Relaxed point defects in Ca4HfTiO8 (Pnnm)

Each is one defect in a periodic cell, named by the atoms that it adds and removes. Nearby atoms may have rearranged, and its site needn't be the most stable one. Unless it was free, the lattice is the bulk crystal's, which may come from another functional.

One interstitial Hf atom (Ca32Hf9O64Ti8, charge +4), loosely relaxed in r2SCAN:
113
Lattice="0 9.6908 -6.4074 0 -9.6908 -6.4074 -11.3639 0 -6.4074" pbc="T T T"
O -10.177 0.627 -17.565
O -10.598 -1.786 -16.087
O -9.457 2.946 -16.095
O -10.118 0.389 -14.464
O -4.437 0.435 -14.46
O -9.837 -4.422 -14.389
Ca -8.9 -1.805 -14.427
O -6.984 -0.489 -14.447
Ca -8.152 1.695 -14.44
O -9.804 5.254 -14.363
Ca -11.001 3.143 -14.319
Hf -5.718 -0.049 -12.877
Ti -8.336 -4.875 -12.806
O -7.761 -3.11 -12.816
O -10.629 -1.942 -12.823
O -4.923 -1.922 -12.828
Hf -11.305 -0.001 -12.788
O -6.471 1.84 -12.82
O -9.262 3.004 -12.817
O -3.556 3.038 -12.803
Ti -8.451 4.763 -12.842
O -7.79 6.581 -12.799
O -10.572 7.818 -12.775
Ca -11.34 -4.703 -12.723
O -9.597 -6.516 -12.565
O -7.315 -5.367 -11.259
O -4.115 -4.449 -11.261
O -7.265 4.353 -11.257
O -3.977 5.236 -11.279
Ca -8.034 -7.98 -11.203
Ca -5.262 -6.622 -11.229
O -9.784 -4.181 -11.169
Ca -6.05 -3.12 -11.202
Ca -8.911 -1.813 -11.183
Ca -3.26 -1.794 -11.226
O -6.951 -0.493 -11.158
O -4.457 0.393 -11.17
Ca -2.551 1.637 -11.175
Ca -8.115 1.717 -11.208
Ca -10.964 3.089 -11.232
Ca -5.294 3.057 -11.219
O -9.809 5.247 -11.211
Ca -6.069 6.511 -11.218
Ca -8.865 7.886 -11.206
O -1.275 -0.473 -11.134
O -10.101 0.413 -11.148
Hf -10.951 -7.084 -11.046
Hf -2.79 -4.919 -9.723
Ti -5.699 -0.042 -9.691
O -6.44 -7.926 -9.615
O -3.622 -6.757 -9.605
Hf -8.623 -4.795 -9.609
O -7.747 -3.001 -9.593
O -2.122 -2.995 -9.639
O -4.965 -1.827 -9.607
Ti -11.335 0.035 -9.596
O -6.403 1.758 -9.611
O -0.725 1.756 -9.592
O -9.266 2.906 -9.606
O -3.578 2.927 -9.621
Hf -2.698 4.748 -9.619
Hf -8.592 4.823 -9.642
O -7.732 6.656 -9.599
O -2.092 6.681 -9.554
O -4.966 7.859 -9.618
O -10.599 -1.726 -9.477
Ti -0.051 -0.111 -9.547
Ca -0.498 -2.851 -8.153
O -1.241 -0.538 -8.072
Ca -10.905 2.846 -8.082
Ca -2.468 -7.938 -8.007
Ca -5.326 -6.681 -8.022
O -7.305 -5.346 -7.971
O -4.167 -4.416 -7.987
Ca -6.125 -3.107 -8
Ca -8.897 -1.753 -7.97
Ca -3.309 -1.742 -8.045
O -6.965 -0.472 -8.027
O -4.394 0.402 -8.024
O -10.153 0.53 -7.987
Ca -8.072 1.671 -8.049
Ca -2.461 1.705 -7.986
Ca -5.252 3.036 -8.011
O -4.074 5.212 -7.992
Ca -6.041 6.554 -8.02
Ca -3.244 7.943 -8.021
O -1.589 -5.35 -7.945
O -7.299 4.305 -7.883
O -1.578 4.363 -7.898
Ca -0.391 6.53 -7.939
Ti -3.072 -4.829 -6.585
Ti -2.906 4.83 -6.48
O -4.9 -1.939 -6.405
Hf -5.678 -0.043 -6.446
O -6.471 1.848 -6.417
O -0.789 1.814 -6.399
O -3.57 3.009 -6.398
O -2.118 6.609 -6.407
Hf -0.069 9.601 -6.412
O -1.973 -3.234 -6.344
O -0.731 -7.775 -6.244
Ca -3.283 -1.823 -4.785
O -6.955 -0.46 -4.767
Ca -2.463 1.68 -4.791
O -1.539 4.364 -4.822
Ca -0.4 6.512 -4.848
O -1.229 -0.515 -4.731
O -4.434 0.392 -4.746
Ca -0.449 -2.737 -4.595
O -1.053 -5.544 -4.455
Ti -5.67 -0.036 -3.253
O -0.759 1.77 -3.22
O -1.304 -0.404 -1.585

One interstitial Ti atom (Ca32Hf8O64Ti9, charge +4), loosely relaxed in r2SCAN:
113
Lattice="0 9.6908 -6.4074 0 -9.6908 -6.4074 -11.3639 0 -6.4074" pbc="T T T"
O -10.142 0.495 -17.602
O -10.642 -1.783 -16.032
Ti -5.754 -0.056 -15.97
Ti -11.272 0.035 -15.971
O -9.226 2.931 -15.977
O -6.961 -0.45 -14.484
O -10.065 0.43 -14.483
O -9.778 -4.459 -14.37
Ca -8.922 -1.769 -14.41
O -4.446 0.401 -14.437
Ca -8.103 1.746 -14.41
Ca -10.927 3.136 -14.389
O -9.789 5.294 -14.39
O -9.207 -6.705 -12.815
Ti -8.516 -4.879 -12.817
O -7.801 -3.08 -12.817
O -10.619 -1.894 -12.817
O -4.943 -1.92 -12.817
Hf -11.342 0.009 -12.815
Hf -5.681 -0.031 -12.816
O -6.407 1.872 -12.815
O -9.222 3.056 -12.815
Ti -8.488 4.846 -12.816
O -10.622 7.848 -12.817
O -7.238 -5.318 -11.251
O -9.778 -4.459 -11.263
O -4.079 -4.404 -11.259
O -7.249 4.437 -11.267
Ca -8.072 -7.976 -11.198
Ca -5.267 -6.6 -11.221
Ca -6.094 -3.159 -11.242
Ca -8.925 -1.769 -11.225
Ca -3.262 -1.825 -11.246
O -1.311 -0.447 -11.228
O -4.446 0.4 -11.194
Ca -8.104 1.745 -11.22
Ca -10.928 3.137 -11.238
Ca -5.318 3.08 -11.19
O -9.789 5.294 -11.241
Ca -8.955 7.953 -11.201
Ca -10.789 -6.724 -11.132
O -6.961 -0.452 -11.149
O -10.066 0.429 -11.147
O -4.299 5.311 -11.118
Ca -6.232 6.705 -11.137
Ca -2.503 1.506 -11.024
Hf -2.834 -4.855 -9.705
O -7.798 -2.956 -9.656
Ti -5.755 -0.058 -9.66
Ti -11.274 0.033 -9.66
O -9.225 2.931 -9.651
O -6.381 -7.928 -9.624
O -3.591 -6.725 -9.586
Hf -8.521 -4.855 -9.613
O -2.067 -2.991 -9.588
O -10.644 -1.784 -9.602
O -4.943 -1.797 -9.634
O -6.382 1.761 -9.599
O -0.717 1.777 -9.592
O -3.59 2.965 -9.637
Hf -8.52 4.836 -9.611
O -7.798 6.735 -9.572
O -4.944 7.895 -9.593
Hf -2.833 4.835 -9.519
Ca -2.503 -8.183 -8.198
Ca -3.156 -1.535 -8.196
O -1.36 -5.327 -8.096
O -4.299 -4.379 -8.105
Ca -6.232 -2.986 -8.091
Ca -10.791 2.966 -8.089
Ca -5.317 -6.61 -8.032
O -7.249 -5.254 -7.958
Ca -0.343 -3.103 -8.032
Ca -8.955 -1.738 -8.027
O -6.886 -0.519 -8.031
O -1.214 -0.422 -8.031
O -4.349 0.421 -7.994
O -10.142 0.496 -8.03
Ca -8.071 1.713 -8.024
Ca -2.397 1.796 -7.977
Ca -5.267 3.089 -8.004
O -7.238 4.372 -7.973
O -1.582 4.379 -7.963
O -4.08 5.287 -7.967
Ca -6.095 6.532 -7.986
Ca -0.392 6.576 -8.005
Ca -3.263 7.866 -7.981
O -0.955 -7.561 -6.407
O -3.499 -6.464 -6.407
Ti -1.814 -5.891 -6.411
Ti -3.843 -3.835 -6.408
O -2.175 -3.211 -6.41
O -7.822 -3.01 -6.411
O -4.715 -2.165 -6.41
Hf -5.608 0.038 -6.409
O -6.403 1.818 -6.407
O -0.717 1.897 -6.406
O -3.569 3.059 -6.409
Ti -2.822 4.828 -6.41
O -2.092 6.605 -6.41
Hf -0.054 9.628 -6.409
O -1.583 4.379 -4.855
Ca -0.344 -3.103 -4.786
O -6.885 -0.518 -4.785
O -1.216 -0.422 -4.786
O -4.348 0.421 -4.824
Ca -2.398 1.798 -4.838
Ca -0.391 6.577 -4.813
O -1.362 -5.328 -4.723
Ca -3.157 -1.536 -4.623
O -2.068 -2.991 -3.23
O -0.717 1.776 -3.222
O -1.312 -0.447 -1.587

One interstitial Ti atom (Ca32Hf8O64Ti9, charge +3, atomic moments summing to 0.9 μB), loosely relaxed in r2SCAN:
113
Lattice="0 9.6908 -6.4074 0 -9.6908 -6.4074 -11.3639 0 -6.4074" pbc="T T T"
O -10.137 0.496 -17.594
O -10.641 -1.794 -16.039
Ti -11.297 0.016 -15.976
Ti -5.728 -0.04 -15.977
O -9.229 2.933 -15.977
O -6.949 -0.437 -14.481
O -10.076 0.414 -14.48
O -9.769 -4.455 -14.362
Ca -8.916 -1.768 -14.411
O -4.429 0.445 -14.434
Ca -8.108 1.742 -14.409
Ca -10.946 3.132 -14.392
O -9.793 5.294 -14.392
O -9.195 -6.704 -12.815
Ti -8.517 -4.875 -12.817
O -7.788 -3.077 -12.817
O -10.615 -1.913 -12.818
O -4.931 -1.896 -12.818
Hf -11.352 -0.014 -12.815
Hf -5.672 -0.009 -12.815
Hf -0.058 -0.018 -12.815
O -6.411 1.89 -12.813
O -9.236 3.052 -12.815
Ti -8.493 4.843 -12.816
O -10.634 7.875 -12.817
O -9.769 -4.455 -11.271
O -4.085 -4.413 -11.286
O -7.256 4.431 -11.274
Ca -8.067 -7.978 -11.201
Ca -5.265 -6.6 -11.233
O -7.234 -5.318 -11.246
Ca -6.079 -3.154 -11.238
Ca -8.918 -1.766 -11.225
Ca -3.245 -1.78 -11.243
O -6.949 -0.437 -11.151
O -1.308 -0.411 -11.22
O -10.076 0.414 -11.151
O -4.427 0.445 -11.2
Ca -8.11 1.743 -11.219
Ca -10.946 3.132 -11.235
Ca -5.315 3.083 -11.173
O -9.792 5.294 -11.239
Ca -8.959 7.952 -11.204
Ca -10.804 -6.739 -11.141
Ca -2.467 1.61 -11.074
Ca -6.221 6.718 -11.145
O -4.336 5.337 -11.01
Hf -2.832 -4.856 -9.715
O -7.796 -2.955 -9.656
O -4.94 -1.781 -9.653
Ti -11.296 0.018 -9.655
Ti -5.727 -0.039 -9.655
O -9.229 2.933 -9.651
O -6.385 -7.919 -9.63
O -3.594 -6.731 -9.606
Hf -8.517 -4.854 -9.613
O -2.069 -2.982 -9.609
O -10.641 -1.793 -9.595
O -6.386 1.771 -9.592
O -0.719 1.759 -9.572
O -3.591 2.96 -9.615
Hf -8.516 4.836 -9.611
O -7.795 6.735 -9.573
O -4.94 7.91 -9.576
Hf -2.831 4.835 -9.51
O -1.328 -5.36 -8.214
O -4.337 -4.354 -8.214
Ca -2.468 -8.08 -8.146
Ca -0.345 -3.109 -8.05
Ca -6.221 -2.973 -8.084
Ca -3.193 -1.633 -8.149
Ca -10.805 2.952 -8.079
Ca -5.316 -6.608 -8.046
O -7.256 -5.259 -7.95
Ca -8.96 -1.738 -8.024
O -6.888 -0.521 -8.038
O -1.233 -0.467 -8.025
O -4.353 0.389 -8.005
O -10.136 0.498 -8.035
Ca -8.067 1.712 -8.021
Ca -2.414 1.756 -7.982
Ca -5.265 3.091 -7.991
O -7.233 4.373 -7.978
Ca -6.079 6.537 -7.991
Ca -0.396 6.575 -7.992
Ca -3.244 7.912 -7.985
O -1.577 4.389 -7.939
O -4.085 5.278 -7.939
O -0.963 -7.515 -6.406
O -3.544 -6.251 -6.406
Ti -1.785 -5.597 -6.409
Ti -3.878 -4.117 -6.408
O -2.12 -3.461 -6.411
O -7.832 -3.013 -6.411
O -4.701 -2.195 -6.411
Hf -5.601 -0.005 -6.409
O -6.393 1.793 -6.408
O -0.73 1.873 -6.406
O -3.563 3.039 -6.408
Ti -2.83 4.832 -6.409
O -2.099 6.625 -6.41
O -1.578 4.388 -4.878
Ca -0.345 -3.108 -4.771
O -6.888 -0.521 -4.781
O -1.232 -0.466 -4.789
O -4.353 0.388 -4.814
Ca -2.416 1.758 -4.831
Ca -0.396 6.574 -4.826
Ca -3.193 -1.633 -4.672
O -1.327 -5.36 -4.604
O -2.068 -2.982 -3.21
O -0.72 1.76 -3.241
O -1.307 -0.41 -1.596

O in place of one Ca atom (Ca31Hf8O65Ti8, charge -2), loosely relaxed in r2SCAN:
112
Lattice="0 9.6908 -6.4074 0 -9.6908 -6.4074 -11.3639 0 -6.4074" pbc="T T T"
O -10.066 0.353 -17.561
Ti -11.315 -0.006 -16.159
O -10.668 -1.844 -16.019
O -9.101 2.825 -15.762
Ca -11.021 3.1 -14.492
O -9.777 -4.316 -14.379
Ca -8.952 -1.797 -14.439
O -6.949 -0.488 -14.414
O -10.075 0.366 -14.425
O -4.386 0.412 -14.42
O -9.803 5.285 -14.361
Ca -10.978 -6.54 -14.261
Ca -8.096 1.566 -14.326
O -9.131 -6.544 -12.944
Ti -8.611 -4.753 -12.862
O -7.696 -3.005 -12.858
Hf -5.643 -0.015 -12.874
Ti -8.543 4.825 -12.896
O -10.623 -1.884 -12.804
O -4.883 -1.887 -12.788
O -6.432 1.866 -12.798
O -9.25 3.024 -12.815
O -7.817 6.639 -12.809
O -10.618 7.78 -12.825
O -9.63 -4.073 -11.401
Ca -8.302 -7.791 -11.259
O -4.122 -4.433 -11.262
O -7.248 4.366 -11.252
O -9.806 5.274 -11.264
Ca -5.317 -6.636 -11.21
O -7.281 -5.34 -11.17
Ca -6.076 -3.138 -11.231
Ca -8.924 -1.761 -11.235
Ca -3.216 -1.688 -11.194
O -6.939 -0.426 -11.155
O -1.228 -0.434 -11.174
Ca -8.112 1.778 -11.183
Ca -2.144 2.006 -11.185
Ca -10.954 3.094 -11.222
Ca -5.232 3.057 -11.211
O -4.147 5.273 -11.231
Ca -6.095 6.557 -11.242
Ca -8.949 7.909 -11.219
O -10.104 0.441 -11.145
O -4.42 0.459 -11.137
O -10.107 -6.206 -10.218
Hf -8.604 -4.808 -9.695
Ti -5.667 0.005 -9.719
Hf -8.49 4.832 -9.651
O -6.442 -7.928 -9.584
O -3.632 -6.734 -9.605
Hf -2.892 -4.838 -9.556
O -7.777 -2.968 -9.616
O -2.102 -2.965 -9.634
O -10.649 -1.816 -9.629
O -4.974 -1.797 -9.632
O -6.402 1.795 -9.602
O -9.32 2.977 -9.596
O -3.59 2.962 -9.582
O -7.766 6.74 -9.649
O -4.954 7.894 -9.633
O -0.77 1.628 -9.451
Hf -2.886 4.865 -9.549
O -7.199 4.461 -8.073
Ca -2.464 -7.989 -8.027
Ca -5.321 -6.555 -7.995
O -7.28 -5.236 -7.964
O -1.597 -5.247 -7.968
O -4.186 -4.381 -8.042
Ca -6.136 -3.09 -8.005
Ca -0.462 -3.043 -7.994
Ca -3.301 -1.788 -8.012
Ca -8.952 -1.744 -8.03
O -6.999 -0.465 -8.015
O -10.055 0.42 -8.012
O -4.441 0.415 -8.023
Ca -8.131 1.737 -8.048
Ca -2.494 1.654 -7.992
Ca -5.304 3.125 -7.985
O -1.592 4.433 -7.955
O -4.136 5.302 -7.979
Ca -6.087 6.603 -8.031
Ca -0.431 6.607 -8.001
Ca -3.254 7.939 -8.025
O -1.361 -0.549 -7.895
O -0.804 -7.874 -6.512
Hf -5.735 -0.007 -6.48
Hf -0.028 -0.014 -6.485
O -3.579 -6.633 -6.425
O -2.154 -3.055 -6.382
O -4.942 -1.885 -6.393
O -6.487 1.876 -6.398
O -0.783 1.88 -6.404
O -3.589 3.039 -6.399
O -2.135 6.639 -6.39
Ti -2.818 -4.865 -6.317
Ti -2.833 4.828 -6.342
O -1.671 -5.287 -4.874
O -1.603 4.382 -4.861
Ca -0.387 -3.186 -4.828
Ca -3.247 -1.728 -4.801
O -4.451 0.458 -4.755
Ca -2.432 1.767 -4.783
Ca -0.404 6.561 -4.822
O -6.956 -0.462 -4.747
O -1.274 -0.421 -4.721
Ti -5.734 -0.013 -3.322
Ti -0.004 -0.002 -3.299
O -2.077 -2.966 -3.224
O -0.72 1.792 -3.185
O -1.267 -0.507 -1.64
Hf -0.004 0.001 -0.084

O in place of one Ca atom (Ca31Hf8O65Ti8, charge -4), loosely relaxed in r2SCAN:
112
Lattice="0 9.6908 -6.4074 0 -9.6908 -6.4074 -11.3639 0 -6.4074" pbc="T T T"
O -10.116 0.403 -17.585
O -10.63 -1.835 -16.012
O -9.223 2.92 -16.013
O -6.969 -0.486 -14.484
Ca -10.967 -6.569 -14.405
O -9.808 -4.415 -14.445
Ca -8.946 -1.792 -14.435
O -4.409 0.398 -14.431
Ca -8.141 1.714 -14.439
Ca -10.995 3.152 -14.43
O -10.006 0.378 -14.338
O -9.678 5.383 -14.111
O -7.716 -3.028 -12.88
Hf -5.701 -0.046 -12.925
Ti -8.394 4.774 -12.87
O -9.268 -6.659 -12.83
Ti -8.459 -4.888 -12.824
O -10.649 -1.906 -12.82
O -4.923 -1.919 -12.809
O -6.459 1.835 -12.837
O -9.254 3.014 -12.806
O -7.733 6.622 -12.757
O -10.608 7.779 -12.829
O -9.664 -4.207 -11.555
O -7.326 -5.333 -11.299
Ca -8.965 -1.795 -11.255
Ca -8.165 -7.915 -11.219
Ca -11.183 -6.671 -11.168
Ca -5.318 -6.615 -11.234
O -4.201 -4.451 -11.224
Ca -6.145 -3.172 -11.219
Ca -3.259 -1.704 -11.218
O -1.2 -0.601 -11.179
O -7.012 -0.471 -11.177
O -10.134 0.425 -11.161
O -4.534 0.396 -11.165
Ca -8.112 1.762 -11.214
Ca -5.095 2.893 -11.236
Ca -10.971 3.095 -11.238
O -7.224 4.317 -11.221
O -4.137 5.242 -11.211
Ca -6.065 6.49 -11.218
Ca -8.947 7.88 -11.212
O -9.849 5.264 -11.15
Ti -0.067 -0.062 -9.776
Ti -5.72 -0.041 -9.764
Hf -2.902 -4.857 -9.668
Hf -8.978 -4.78 -9.666
Hf -2.81 4.775 -9.702
O -6.411 -7.93 -9.628
O -3.634 -6.76 -9.61
O -11.063 -4.845 -9.644
O -7.865 -3.034 -9.626
O -2.106 -2.977 -9.65
O -10.656 -1.815 -9.629
O -5.009 -1.834 -9.641
O -6.433 1.736 -9.597
O -9.296 2.913 -9.61
Hf -8.55 4.822 -9.639
O -7.744 6.699 -9.633
O -4.961 7.874 -9.631
O -0.635 1.704 -9.525
O -3.657 2.984 -9.537
Ca -2.463 1.673 -8.162
O -4.169 -4.356 -8.064
O -1.295 -0.515 -8.053
Ca -0.385 6.447 -8.065
Ca -5.335 -6.572 -8.039
O -1.612 -5.283 -7.986
Ca -6.159 -3.121 -8.033
Ca -0.432 -3.103 -8.011
Ca -8.967 -1.795 -8.002
Ca -3.295 -1.81 -8.04
O -7.014 -0.509 -8.003
O -10.085 0.378 -8.047
O -4.418 0.378 -8.027
Ca -8.159 1.682 -8.025
Ca -5.31 3.087 -8.009
O -7.224 4.391 -8.007
O -4.116 5.282 -7.97
Ca -6.082 6.557 -8.034
Ca -3.243 7.905 -8.031
Ca -2.463 -7.961 -7.9
O -7.281 -5.308 -7.934
O -1.693 4.314 -7.878
O -0.7 -7.83 -6.482
O -3.667 -6.566 -6.541
Ti -2.842 -4.888 -6.469
Hf -5.704 -0.043 -6.501
Hf -0.009 -0.015 -6.513
Ti -2.888 4.805 -6.496
O -2.161 -3.033 -6.434
O -4.942 -1.923 -6.403
O -6.478 1.841 -6.42
O -0.807 1.857 -6.431
O -3.633 3.007 -6.401
O -2.154 6.606 -6.409
O -1.676 -5.285 -5.005
Ca -0.391 -3.243 -4.792
Ca -3.244 -1.781 -4.808
O -6.969 -0.46 -4.751
O -4.444 0.409 -4.773
Ca -2.447 1.75 -4.801
O -1.607 4.358 -4.837
Ca -0.423 6.568 -4.848
O -1.297 -0.431 -4.739
Ti -5.72 -0.039 -3.328
Ti -0.024 -0.02 -3.313
O -2.123 -2.996 -3.209
O -0.735 1.783 -3.194
O -1.327 -0.459 -1.624
Hf -0.041 -0.02 -0.092

O in place of one Ca atom (Ca31Hf8O65Ti8, charge -1, atomic moments summing to 0.9 μB), loosely relaxed in r2SCAN:
112
Lattice="0 9.6908 -6.4074 0 -9.6908 -6.4074 -11.3639 0 -6.4074" pbc="T T T"
O -10.059 0.336 -17.548
Ti -11.31 -0.009 -16.138
O -10.654 -1.845 -16
O -9.248 2.875 -15.964
O -4.42 0.432 -14.454
O -9.758 -4.368 -14.363
Ca -8.95 -1.794 -14.416
O -6.975 -0.471 -14.413
O -10.061 0.38 -14.417
Ca -8.124 1.642 -14.381
Ca -11.051 3.136 -14.444
O -9.791 5.286 -14.379
Ca -10.973 -6.554 -14.24
O -9.117 -6.601 -12.901
Ti -8.503 -4.861 -12.946
Hf -5.676 -0.001 -12.883
Ti -8.534 4.821 -12.905
O -7.751 -3.031 -12.8
O -10.61 -1.9 -12.778
O -4.898 -1.869 -12.795
O -6.454 1.883 -12.823
O -9.272 3.036 -12.837
O -7.807 6.615 -12.814
O -10.614 7.772 -12.812
Ca -8.221 -7.921 -11.287
O -4.117 -4.43 -11.27
O -9.674 -4.217 -11.338
O -7.257 4.36 -11.257
Ca -5.3 -6.627 -11.214
O -7.247 -5.32 -11.159
Ca -6.061 -3.121 -11.229
Ca -8.922 -1.705 -11.216
Ca -3.214 -1.681 -11.201
O -6.94 -0.412 -11.161
O -1.227 -0.432 -11.154
Ca -8.113 1.782 -11.202
Ca -2.137 2.012 -11.183
Ca -5.229 3.049 -11.218
Ca -10.963 3.079 -11.196
O -9.813 5.27 -11.245
O -4.15 5.271 -11.246
Ca -6.09 6.562 -11.23
Ca -8.946 7.9 -11.207
O -10.098 0.447 -11.135
O -4.417 0.478 -11.15
O -10.317 -6.177 -10.275
Hf -8.548 -4.751 -9.685
Ti -5.638 0.024 -9.729
Hf -8.522 4.835 -9.686
O -6.48 -7.917 -9.608
O -3.625 -6.734 -9.609
O -2.099 -2.96 -9.628
O -7.758 -2.945 -9.611
O -10.633 -1.818 -9.626
O -4.963 -1.783 -9.633
O -6.405 1.801 -9.606
O -9.307 2.969 -9.586
O -3.583 2.96 -9.586
O -7.761 6.723 -9.63
O -4.968 7.902 -9.628
Hf -2.876 -4.839 -9.545
O -0.733 1.66 -9.452
Hf -2.892 4.867 -9.54
Ca -8.128 1.702 -8.058
Ca -2.461 -7.984 -8.019
Ca -5.304 -6.57 -8.01
O -7.3 -5.277 -7.988
O -1.583 -5.251 -7.978
O -4.184 -4.387 -8.037
Ca -6.105 -3.072 -8.003
Ca -0.444 -3.068 -7.989
Ca -3.279 -1.781 -8.012
Ca -8.957 -1.744 -8.007
O -6.997 -0.47 -8.007
O -10.057 0.408 -8.013
O -4.435 0.421 -8.041
Ca -2.477 1.662 -7.995
Ca -5.284 3.115 -7.998
O -1.597 4.447 -7.957
O -7.223 4.456 -8.004
O -4.158 5.306 -7.983
Ca -6.099 6.628 -8.01
Ca -0.434 6.619 -8.003
Ca -3.26 7.942 -8.021
O -1.332 -0.535 -7.913
O -0.801 -7.883 -6.505
Hf -5.725 -0.012 -6.484
Hf -0.017 -0.017 -6.472
O -3.576 -6.634 -6.427
O -2.144 -3.053 -6.386
O -4.931 -1.884 -6.393
O -6.462 1.879 -6.418
O -0.772 1.877 -6.397
O -3.581 3.043 -6.407
O -2.138 6.646 -6.39
Ti -2.833 -4.857 -6.309
Ti -2.84 4.837 -6.326
O -1.675 -5.276 -4.869
O -1.597 4.387 -4.862
Ca -0.407 -3.181 -4.811
Ca -3.244 -1.726 -4.801
O -6.962 -0.448 -4.76
Ca -2.43 1.768 -4.786
Ca -0.412 6.569 -4.811
O -1.269 -0.423 -4.719
O -4.444 0.459 -4.746
Ti -5.707 0 -3.316
Ti -0.01 -0.006 -3.275
O -2.091 -2.958 -3.218
O -0.72 1.787 -3.175
O -1.264 -0.509 -1.637
Hf 0.001 0.002 -0.065

O in place of one Ca atom (Ca31Hf8O65Ti8, charge -3, atomic moments summing to 0.9 μB), loosely relaxed in r2SCAN:
112
Lattice="0 9.6908 -6.4074 0 -9.6908 -6.4074 -11.3639 0 -6.4074" pbc="T T T"
O -10.122 0.403 -17.588
O -10.623 -1.84 -16.014
O -9.23 2.899 -16.014
O -6.972 -0.494 -14.473
Ca -10.975 -6.58 -14.415
O -9.809 -4.428 -14.438
Ca -8.947 -1.789 -14.432
O -4.414 0.391 -14.431
Ca -8.133 1.698 -14.439
Ca -10.976 3.096 -14.418
O -10.007 0.382 -14.337
O -9.744 5.331 -14.16
O -7.764 -3.06 -12.852
Hf -5.705 -0.042 -12.917
O -9.274 -6.665 -12.822
Ti -8.462 -4.916 -12.839
O -10.639 -1.907 -12.821
O -4.936 -1.919 -12.806
O -6.457 1.842 -12.838
O -9.255 3.007 -12.808
Ti -8.409 4.76 -12.849
O -7.769 6.605 -12.778
O -10.603 7.777 -12.829
O -9.736 -4.28 -11.489
O -7.33 -5.332 -11.279
O -7.25 4.321 -11.256
Ca -8.162 -7.94 -11.212
Ca -11.174 -6.699 -11.192
Ca -5.306 -6.618 -11.235
O -4.187 -4.452 -11.237
Ca -6.134 -3.166 -11.222
Ca -8.965 -1.785 -11.243
Ca -3.257 -1.7 -11.215
O -1.195 -0.607 -11.176
O -7.015 -0.47 -11.176
O -10.137 0.432 -11.161
O -4.534 0.399 -11.163
Ca -8.11 1.755 -11.213
Ca -5.078 2.874 -11.236
Ca -10.976 3.086 -11.241
O -4.143 5.249 -11.225
O -9.836 5.255 -11.173
Ca -6.077 6.497 -11.226
Ca -8.944 7.889 -11.212
Ti -0.073 -0.069 -9.77
Ti -5.717 -0.037 -9.76
Hf -2.901 -4.859 -9.666
O -10.936 -4.77 -9.66
Hf -2.852 4.793 -9.693
O -6.409 -7.932 -9.625
O -3.631 -6.76 -9.611
Hf -8.833 -4.818 -9.648
O -7.843 -3.024 -9.626
O -2.105 -2.981 -9.649
O -10.654 -1.803 -9.628
O -5.01 -1.831 -9.64
O -6.434 1.742 -9.598
O -9.293 2.916 -9.613
Hf -8.569 4.826 -9.637
O -7.743 6.687 -9.63
O -4.971 7.867 -9.631
O -0.631 1.705 -9.533
O -3.66 2.99 -9.532
Ca -2.465 1.664 -8.179
O -4.162 -4.356 -8.06
O -1.291 -0.518 -8.06
Ca -5.329 -6.568 -8.036
O -7.302 -5.304 -7.962
O -1.607 -5.276 -7.978
Ca -6.152 -3.115 -8.029
Ca -0.433 -3.106 -8.014
Ca -8.965 -1.784 -8.008
Ca -3.296 -1.809 -8.042
O -7.02 -0.503 -8
O -10.088 0.388 -8.047
O -4.426 0.38 -8.031
Ca -8.158 1.677 -8.027
Ca -5.306 3.082 -8.005
O -7.248 4.382 -7.973
O -4.118 5.287 -7.965
Ca -0.414 6.536 -8.041
Ca -6.095 6.567 -8.022
Ca -3.261 7.909 -8.029
Ca -2.471 -7.971 -7.905
O -1.644 4.355 -7.922
O -0.706 -7.832 -6.486
O -3.646 -6.56 -6.536
Ti -2.829 -4.883 -6.458
Hf -5.708 -0.039 -6.502
Hf -0.009 -0.017 -6.515
Ti -2.863 4.802 -6.497
O -2.164 -3.023 -6.435
O -4.953 -1.922 -6.405
O -6.48 1.847 -6.415
O -0.809 1.854 -6.436
O -3.612 3.011 -6.416
O -2.154 6.613 -6.407
O -1.642 -5.244 -4.96
Ca -0.43 -3.145 -4.816
Ca -3.261 -1.769 -4.811
O -4.447 0.408 -4.771
Ca -2.453 1.745 -4.805
O -1.604 4.362 -4.849
Ca -0.423 6.563 -4.844
O -6.97 -0.459 -4.749
O -1.289 -0.442 -4.743
Ti -5.716 -0.039 -3.325
Ti -0.021 -0.01 -3.31
O -2.124 -2.983 -3.21
O -0.744 1.782 -3.199
O -1.321 -0.477 -1.624
Hf -0.04 -0.019 -0.088
